Relaxed surfaces of HfTi3N4 (Pm-3m)

Miller indices refer to the conventional cell with roughly a = 4.3 Å. A slab's termination, or an adsorbate's site, needn't be the most stable one. Unless it was free, the lattice is the bulk crystal's, which may come from another functional.

A (100) slab with Cl added as an adsorbate (1 Cl, 4 Hf, 16 N and 12 Ti atoms), relaxed in RPBE with the first 16 atoms held:
33
Lattice="4.3692 4.3692 0 -4.3692 4.3692 0 0 0 21.5538" pbc="T T F"
N 0 0 6.181
N -2.185 2.185 6.245
N 2.185 2.185 6.245
N 0 4.369 6.181
Ti 0 2.185 6.381
Ti -2.185 4.369 6.381
Ti 2.185 4.369 6.381
Ti 0 6.554 6.381
Hf 0 0 8.435
Ti -2.185 2.185 8.435
N 0 2.185 8.435
Ti 2.185 2.185 8.435
N -2.185 4.369 8.435
Hf 0 4.369 8.435
N 2.185 4.369 8.435
N 0 6.554 8.435
Ti 0 2.116 10.581
N -2.185 2.185 10.598
N 2.184 2.184 10.597
Ti -2.253 4.369 10.581
Ti 2.253 4.369 10.581
Ti 0 6.622 10.581
N 0 0 10.702
N 0.001 4.37 10.664
Ti -2.184 2.185 12.583
Ti 2.184 2.184 12.582
Hf 0 4.37 12.723
N 0 2.185 12.773
N -2.184 4.369 12.773
N 2.185 4.369 12.773
N 0 6.554 12.773
Hf 0 0 13.099
Cl 0 0 15.519

A (100) slab with Cl added as an adsorbate (1 Cl, 4 Hf, 16 N and 12 Ti atoms), relaxed in RPBE with the first 16 atoms held:
33
Lattice="4.3692 4.3692 0 -4.3692 4.3692 0 0 0 21.5538" pbc="T T F"
N 0 0 6.181
N -2.185 2.185 6.245
N 2.185 2.185 6.245
N 0 4.369 6.181
Ti 0 2.185 6.381
Ti -2.185 4.369 6.381
Ti 2.185 4.369 6.381
Ti 0 6.554 6.381
Hf 0 0 8.435
Ti -2.185 2.185 8.435
N 0 2.185 8.435
Ti 2.185 2.185 8.435
N -2.185 4.369 8.435
Hf 0 4.369 8.435
N 2.185 4.369 8.435
N 0 6.554 8.435
N -2.185 2.185 10.628
Ti -0.059 2.185 10.577
N 2.184 2.185 10.604
Ti -2.185 4.31 10.578
Ti 2.184 4.428 10.578
Ti 0.059 6.554 10.578
N 0 0 10.675
N 0 4.369 10.675
Ti -2.184 6.554 12.559
Hf 0 0 12.772
N 0.037 2.185 12.766
N 2.184 4.332 12.767
N -2.185 4.406 12.767
Hf 0 4.369 12.772
N -0.037 6.554 12.767
Ti 2.183 6.554 12.8
Cl -2.182 2.185 15.204

A (100) slab (4 Hf, 16 N and 12 Ti atoms), relaxed in RPBE with the first 16 atoms held:
32
Lattice="4.3692 4.3692 0 -4.3692 4.3692 0 0 0 21.5538" pbc="T T F"
N 0 0 6.181
N -2.185 2.185 6.245
N 2.185 2.185 6.245
N 0 4.369 6.181
Ti 0 2.185 6.381
Ti -2.185 4.369 6.381
Ti 2.185 4.369 6.381
Ti 0 6.554 6.381
Hf 0 0 8.435
Ti -2.185 2.185 8.435
N 0 2.185 8.435
Ti 2.185 2.185 8.435
N -2.185 4.369 8.435
Hf 0 4.369 8.435
N 2.185 4.369 8.435
N 0 6.554 8.435
N -2.184 2.185 10.605
Ti 0.001 2.186 10.584
N 2.185 2.185 10.606
Ti -2.183 4.37 10.584
Ti 2.182 4.37 10.583
Ti 0.001 6.551 10.583
N -0.002 4.367 10.66
N 4.368 4.368 10.662
Ti -2.183 2.186 12.603
Ti 2.186 2.186 12.605
Hf 0 0 12.744
Hf 0 4.369 12.743
N 0.001 2.184 12.851
N -2.185 4.37 12.851
N 2.185 4.371 12.851
N 0.002 6.554 12.851

A (100) slab with S added as an adsorbate (4 Hf, 16 N, 1 S and 12 Ti atoms), relaxed in RPBE with the first 16 atoms held:
33
Lattice="4.3692 4.3692 0 -4.3692 4.3692 0 0 0 21.5538" pbc="T T F"
N 0 0 6.181
N -2.185 2.185 6.245
N 2.185 2.185 6.245
N 0 4.369 6.181
Ti 0 2.185 6.381
Ti -2.185 4.369 6.381
Ti 2.185 4.369 6.381
Ti 0 6.554 6.381
Hf 0 0 8.435
Ti -2.185 2.185 8.435
N 0 2.185 8.435
Ti 2.185 2.185 8.435
N -2.185 4.369 8.435
Hf 0 4.369 8.435
N 2.185 4.369 8.435
N 0 6.554 8.435
Ti 0.065 2.138 10.565
N -2.171 2.198 10.588
Ti 2.23 4.32 10.572
Ti -2.232 4.434 10.565
Ti -0.049 6.6 10.572
N 0.004 0.004 10.72
N 2.185 2.185 10.677
N -0.013 4.356 10.667
Ti -2.176 2.193 12.526
N 2.153 4.479 12.611
N 0.11 6.523 12.611
Hf 0.004 4.373 12.746
N -0.007 2.166 12.837
N -2.204 4.363 12.837
Ti 2.186 2.186 12.886
Hf 4.314 4.314 13.03
S 3.033 3.033 14.945

A (100) slab with S added as an adsorbate (4 Hf, 16 N, 1 S and 12 Ti atoms), relaxed in RPBE with the first 16 atoms held:
33
Lattice="4.3692 4.3692 0 -4.3692 4.3692 0 0 0 21.5538" pbc="T T F"
N 0 0 6.181
N -2.185 2.185 6.245
N 2.185 2.185 6.245
N 0 4.369 6.181
Ti 0 2.185 6.381
Ti -2.185 4.369 6.381
Ti 2.185 4.369 6.381
Ti 0 6.554 6.381
Hf 0 0 8.435
Ti -2.185 2.185 8.435
N 0 2.185 8.435
Ti 2.185 2.185 8.435
N -2.185 4.369 8.435
Hf 0 4.369 8.435
N 2.185 4.369 8.435
N 0 6.554 8.435
Ti 0 2.1 10.591
N 2.186 2.186 10.616
Ti -2.269 4.369 10.591
Ti 2.27 4.369 10.591
Ti 0 6.639 10.591
N 2.184 6.553 10.616
N 0.001 0.001 10.664
N -0.002 4.367 10.675
Ti 2.191 2.191 12.603
Ti 2.179 6.548 12.603
N 0 2.19 12.74
N -2.179 4.369 12.74
N 2.179 4.369 12.743
N 0 6.548 12.743
Hf -0.003 4.367 12.75
Hf 0.005 0.005 13.302
S 0.02 0.02 15.576

A (100) slab with H added as an adsorbate (1 H, 4 Hf, 16 N and 12 Ti atoms), relaxed in r2SCAN with the first 16 atoms held:
33
Lattice="4.3248 4.3248 0 -4.3248 4.3248 0 0 0 21.4872" pbc="T T F"
N 0 0 6.188
N 0 4.325 6.188
N -2.162 2.162 6.253
N 2.162 2.162 6.253
Ti 0 2.162 6.372
Ti -2.162 4.325 6.372
Ti 2.162 4.325 6.372
Ti 0 6.487 6.372
Hf 0 0 8.412
Ti -2.162 2.162 8.412
N 0 2.162 8.412
Ti 2.162 2.162 8.412
N -2.162 4.325 8.412
Hf 0 4.325 8.412
N 2.162 4.325 8.412
N 0 6.487 8.412
Ti 0 2.093 10.545
Ti -2.232 4.325 10.545
Ti 2.232 4.325 10.545
Ti 0 6.556 10.545
N 0 0 10.635
N -2.162 2.162 10.56
N 2.162 2.163 10.56
N 0 4.325 10.625
Ti -2.162 2.163 12.536
Ti 2.162 2.162 12.536
N 0 2.162 12.715
N -2.163 4.325 12.715
Hf 0 4.325 12.669
N 2.163 4.325 12.715
N 0 6.488 12.715
Hf 0 0 13.015
H 0 0 14.898

A (100) slab with H added as an adsorbate (1 H, 4 Hf, 16 N and 12 Ti atoms), relaxed in r2SCAN with the first 16 atoms held:
33
Lattice="4.3248 4.3248 0 -4.3248 4.3248 0 0 0 21.4872" pbc="T T F"
N 0 0 6.188
N 0 4.325 6.188
N -2.162 2.162 6.253
N 2.162 2.162 6.253
Ti 0 2.162 6.372
Ti -2.162 4.325 6.372
Ti 2.162 4.325 6.372
Ti 0 6.487 6.372
Hf 0 0 8.412
Ti -2.162 2.162 8.412
N 0 2.162 8.412
Ti 2.162 2.162 8.412
N -2.162 4.325 8.412
Hf 0 4.325 8.412
N 2.162 4.325 8.412
N 0 6.487 8.412
Ti 0.065 2.162 10.544
Ti 2.162 4.26 10.544
Ti -2.162 4.39 10.544
Ti -0.065 6.487 10.544
N 0 0 10.634
N -2.162 2.162 10.568
N 2.162 2.162 10.556
N 0 4.325 10.634
Ti -2.162 2.162 12.512
Hf 0 0 12.708
N -0.029 2.162 12.724
Ti 2.162 2.162 12.74
N -2.162 4.296 12.724
Hf 0 4.325 12.708
N 2.162 4.353 12.724
N 0.029 6.487 12.724
H 2.162 2.162 14.513

A (100) slab with Cl added as an adsorbate (1 Cl, 4 Hf, 16 N and 12 Ti atoms), relaxed in r2SCAN with the first 16 atoms held:
33
Lattice="4.3248 4.3248 0 -4.3248 4.3248 0 0 0 21.4872" pbc="T T F"
N 0 0 6.188
N 0 4.325 6.188
N -2.162 2.162 6.253
N 2.162 2.162 6.253
Ti 0 2.162 6.372
Ti -2.162 4.325 6.372
Ti 2.162 4.325 6.372
Ti 0 6.487 6.372
Hf 0 0 8.412
Ti -2.162 2.162 8.412
N 0 2.162 8.412
Ti 2.162 2.162 8.412
N -2.162 4.325 8.412
Hf 0 4.325 8.412
N 2.162 4.325 8.412
N 0 6.487 8.412
Ti 0 2.099 10.538
Ti -2.226 4.325 10.538
Ti 2.226 4.325 10.538
Ti 0 6.551 10.538
N -2.162 2.162 10.553
N 2.162 2.162 10.553
N 0 4.325 10.626
N 0 0 10.656
Ti -2.162 2.162 12.523
Ti 2.163 2.163 12.524
N 0 2.162 12.697
N -2.162 4.325 12.697
Hf 0 4.325 12.672
N 2.163 4.325 12.697
N 0 6.487 12.697
Hf 0 0 13.02
Cl 0 0 15.41

A (100) slab with Cl added as an adsorbate (1 Cl, 4 Hf, 16 N and 12 Ti atoms), relaxed in r2SCAN with the first 16 atoms held:
33
Lattice="4.3248 4.3248 0 -4.3248 4.3248 0 0 0 21.4872" pbc="T T F"
N 0 0 6.188
N 0 4.325 6.188
N -2.162 2.162 6.253
N 2.162 2.162 6.253
Ti 0 2.162 6.372
Ti -2.162 4.325 6.372
Ti 2.162 4.325 6.372
Ti 0 6.487 6.372
Hf 0 0 8.412
Ti -2.162 2.162 8.412
N 0 2.162 8.412
Ti 2.162 2.162 8.412
N -2.162 4.325 8.412
Hf 0 4.325 8.412
N 2.162 4.325 8.412
N 0 6.487 8.412
Ti -0.052 2.162 10.535
Ti -2.162 4.273 10.535
Ti 2.162 4.377 10.535
Ti 0.052 6.487 10.534
N 0 0 10.636
N -2.162 2.162 10.583
N 2.162 2.162 10.558
N 0 4.325 10.636
Ti 2.162 2.162 12.503
Hf 0 0 12.717
Ti -2.16 2.162 12.721
N 0.035 2.162 12.692
Hf 0 4.325 12.717
N 2.163 4.29 12.693
N -2.162 4.36 12.693
N -0.035 6.487 12.693
Cl 2.162 6.487 15.098

A (100) slab with S added as an adsorbate (4 Hf, 16 N, 1 S and 12 Ti atoms), relaxed in r2SCAN with the first 16 atoms held:
33
Lattice="4.3248 4.3248 0 -4.3248 4.3248 0 0 0 21.4872" pbc="T T F"
N 0 0 6.188
N 0 4.325 6.188
N -2.162 2.162 6.253
N 2.162 2.162 6.253
Ti 0 2.162 6.372
Ti -2.162 4.325 6.372
Ti 2.162 4.325 6.372
Ti 0 6.487 6.372
Hf 0 0 8.412
Ti -2.162 2.162 8.412
N 0 2.162 8.412
Ti 2.162 2.162 8.412
N -2.162 4.325 8.412
Hf 0 4.325 8.412
N 2.162 4.325 8.412
N 0 6.487 8.412
Ti 0.059 2.115 10.526
N -2.15 2.175 10.544
Ti 2.208 4.281 10.527
Ti -2.209 4.384 10.526
Ti -0.044 6.532 10.527
N 2.163 2.163 10.629
N -0.013 4.311 10.63
N 0.004 0.004 10.673
Ti -2.152 2.173 12.47
N 2.134 4.428 12.539
N 0.103 6.459 12.539
Hf 0.006 4.331 12.698
N -0.007 2.142 12.757
Ti 2.162 2.162 12.803
N -2.183 4.318 12.757
Hf 4.267 4.267 12.982
S 3.002 3.002 14.862

A (100) slab with S added as an adsorbate (4 Hf, 16 N, 1 S and 12 Ti atoms), relaxed in r2SCAN with the first 16 atoms held:
33
Lattice="4.3248 4.3248 0 -4.3248 4.3248 0 0 0 21.4872" pbc="T T F"
N 0 0 6.188
N 0 4.325 6.188
N -2.162 2.162 6.253
N 2.162 2.162 6.253
Ti 0 2.162 6.372
Ti -2.162 4.325 6.372
Ti 2.162 4.325 6.372
Ti 0 6.487 6.372
Hf 0 0 8.412
Ti -2.162 2.162 8.412
N 0 2.162 8.412
Ti 2.162 2.162 8.412
N -2.162 4.325 8.412
Hf 0 4.325 8.412
N 2.162 4.325 8.412
N 0 6.487 8.412
Ti 0 2.081 10.55
Ti -2.244 4.325 10.55
N 0 0 10.616
N -2.162 2.162 10.571
N 2.163 2.163 10.571
N 0.001 4.325 10.636
Ti 2.244 4.325 10.551
Ti 0 6.568 10.551
Ti 2.164 2.164 12.543
Ti 2.162 6.487 12.543
N 0 2.169 12.662
N -2.156 4.325 12.662
Hf 0 4.325 12.701
N 2.159 4.325 12.67
N 0 6.484 12.67
Hf 0.004 0.004 13.225
S 0.034 0.034 15.473

A (100) slab with S added as an adsorbate (4 Hf, 16 N, 1 S and 12 Ti atoms), relaxed in r2SCAN with the first 16 atoms held:
33
Lattice="4.3248 4.3248 0 -4.3248 4.3248 0 0 0 21.4872" pbc="T T F"
N 0 0 6.188
N 0 4.325 6.188
N -2.162 2.162 6.253
N 2.162 2.162 6.253
Ti 0 2.162 6.372
Ti -2.162 4.325 6.372
Ti 2.162 4.325 6.372
Ti 0 6.487 6.372
Hf 0 0 8.412
Ti -2.162 2.162 8.412
N 0 2.162 8.412
Ti 2.162 2.162 8.412
N -2.162 4.325 8.412
Hf 0 4.325 8.412
N 2.162 4.325 8.412
N 0 6.487 8.412
Ti -0.085 2.162 10.513
Ti -2.162 4.238 10.513
Ti 2.162 4.409 10.514
Ti 0.085 6.487 10.513
N 0 0 10.641
N -2.162 2.162 10.597
N 2.162 2.163 10.574
N 0 4.324 10.641
Ti 2.162 2.165 12.48
N 0.041 2.163 12.669
Hf -4.324 4.325 12.725
Hf -0.001 4.325 12.725
N 2.162 4.283 12.669
N -2.162 4.366 12.669
N -0.041 6.487 12.669
Ti 2.162 6.485 13.024
S 2.162 6.486 15.163

A (100) slab with O added as an adsorbate (4 Hf, 16 N, 1 O and 12 Ti atoms), relaxed in r2SCAN with the first 16 atoms held:
33
Lattice="4.3248 4.3248 0 -4.3248 4.3248 0 0 0 21.4872" pbc="T T F"
N 0 0 6.188
N 0 4.325 6.188
N -2.162 2.162 6.253
N 2.162 2.162 6.253
Ti 0 2.162 6.372
Ti -2.162 4.325 6.372
Ti 2.162 4.325 6.372
Ti 0 6.487 6.372
Hf 0 0 8.412
Ti -2.162 2.162 8.412
N 0 2.162 8.412
Ti 2.162 2.162 8.412
N -2.162 4.325 8.412
Hf 0 4.325 8.412
N 2.162 4.325 8.412
N 0 6.487 8.412
Ti 0.093 2.162 10.513
Ti 2.162 4.232 10.513
Ti -2.162 4.418 10.513
Ti -0.093 6.487 10.513
N 0 0 10.629
N -2.162 2.162 10.592
N 2.162 2.162 10.579
N 0 4.325 10.629
Ti -2.162 2.162 12.497
Hf 0 0 12.693
N -0.038 2.162 12.705
N -2.162 4.287 12.705
Hf 0 4.325 12.693
N 2.162 4.363 12.705
N 0.038 6.487 12.705
Ti 2.162 2.162 13.134
O 2.162 2.162 14.771

A (100) slab with O added as an adsorbate (4 Hf, 16 N, 1 O and 12 Ti atoms), relaxed in r2SCAN with the first 16 atoms held:
33
Lattice="4.3248 4.3248 0 -4.3248 4.3248 0 0 0 21.4872" pbc="T T F"
N 0 2.162 6.204
N -2.162 4.325 6.204
N 2.162 4.325 6.204
N 0 6.487 6.204
Hf 0 0 6.317
Hf 0 4.325 6.317
Ti -2.162 2.162 6.433
Ti 2.162 2.162 6.433
N 0 0 8.412
N -2.162 2.162 8.412
Ti 0 2.162 8.412
N 2.162 2.162 8.412
Ti -2.162 4.325 8.412
N 0 4.325 8.412
Ti 2.162 4.325 8.412
Ti 0 6.487 8.412
Ti 2.162 2.212 10.533
Ti 2.162 6.438 10.533
N 0 2.162 10.608
N -2.162 4.325 10.639
Hf 0.032 4.325 10.569
N 2.162 4.325 10.556
Hf 4.293 4.325 10.569
N 0 6.487 10.608
Ti 0 2.162 12.624
Ti -2.162 4.325 12.619
Ti 0 6.487 12.624
N -2.162 2.19 12.674
N -2.162 6.459 12.674
N -4.277 4.325 12.765
N -0.048 4.325 12.765
Ti 2.162 4.325 13.195
O 2.162 4.325 14.815

A (100) slab (4 Hf, 16 N and 12 Ti atoms), relaxed in r2SCAN with the first 16 atoms held:
32
Lattice="4.3248 4.3248 0 -4.3248 4.3248 0 0 0 21.4872" pbc="T T F"
N 0 0 6.188
N 0 4.325 6.188
N -2.162 2.162 6.253
N 2.162 2.162 6.253
Ti 0 2.162 6.372
Ti -2.162 4.325 6.372
Ti 2.162 4.325 6.372
Ti 0 6.487 6.372
Hf 0 0 8.412
Ti -2.162 2.162 8.412
N 0 2.162 8.412
Ti 2.162 2.162 8.412
N -2.162 4.325 8.412
Hf 0 4.325 8.412
N 2.162 4.325 8.412
N 0 6.487 8.412
Ti -0.002 2.162 10.545
Ti -2.162 4.323 10.545
Ti 2.162 4.326 10.545
Ti 0.002 6.487 10.545
N 0 0 10.619
N -2.162 2.162 10.561
N 2.162 2.162 10.565
N 0 4.325 10.619
Ti -2.162 2.162 12.548
Ti 2.162 2.162 12.548
Hf 0 0 12.685
Hf 0 4.325 12.685
N 0 2.162 12.775
N -2.162 4.325 12.775
N 2.162 4.325 12.775
N 0 6.487 12.775

A (100) slab with OH added as an adsorbate (1 H, 4 Hf, 16 N, 1 O and 12 Ti atoms), relaxed in r2SCAN with the first 16 atoms held:
34
Lattice="4.3248 4.3248 0 -4.3248 4.3248 0 0 0 21.4872" pbc="T T F"
N 0 0 6.188
N 0 4.325 6.188
N -2.162 2.162 6.253
N 2.162 2.162 6.253
Ti 0 2.162 6.372
Ti -2.162 4.325 6.372
Ti 2.162 4.325 6.372
Ti 0 6.487 6.372
Hf 0 0 8.412
Ti -2.162 2.162 8.412
N 0 2.162 8.412
Ti 2.162 2.162 8.412
N -2.162 4.325 8.412
Hf 0 4.325 8.412
N 2.162 4.325 8.412
N 0 6.487 8.412
Ti 0 2.091 10.536
Ti -2.234 4.325 10.535
Ti 2.234 4.325 10.538
Ti 0 6.558 10.536
N -2.162 2.162 10.551
N 2.162 2.162 10.551
N 0 4.325 10.623
N 0 0 10.655
Ti -2.163 2.163 12.515
Ti 2.162 2.161 12.515
N 0 2.162 12.704
N -2.164 4.325 12.709
Hf -0.001 4.325 12.658
N 2.163 4.325 12.712
N 0 6.488 12.704
Hf 4.324 4.325 13.095
O -4.312 4.325 15.044
H 3.88 4.325 15.879

A (100) slab with OH added as an adsorbate (1 H, 4 Hf, 16 N, 1 O and 12 Ti atoms), relaxed in r2SCAN with the first 16 atoms held:
34
Lattice="4.3248 4.3248 0 -4.3248 4.3248 0 0 0 21.4872" pbc="T T F"
N 0 2.162 6.204
N -2.162 4.325 6.204
N 2.162 4.325 6.204
N 0 6.487 6.204
Hf 0 0 6.317
Hf 0 4.325 6.317
Ti -2.162 2.162 6.433
Ti 2.162 2.162 6.433
N 0 0 8.412
N -2.162 2.162 8.412
Ti 0 2.162 8.412
N 2.162 2.162 8.412
Ti -2.162 4.325 8.412
N 0 4.325 8.412
Ti 2.162 4.325 8.412
Ti 0 6.487 8.412
Ti -2.162 2.191 10.521
Ti -2.162 6.459 10.521
N 0.001 2.162 10.593
Hf -4.3 4.325 10.574
N -2.161 4.325 10.614
Hf -0.023 4.325 10.569
N 2.164 4.325 10.609
N 0.001 6.487 10.593
Ti 0 2.166 12.611
Ti 2.16 4.325 12.599
Ti 0 6.484 12.611
N 2.164 2.18 12.666
N 2.164 6.469 12.666
N 0.024 4.325 12.781
N 4.304 4.325 12.791
Ti -2.154 4.325 12.956
O -2.136 4.325 14.803
H -2.945 4.325 15.319
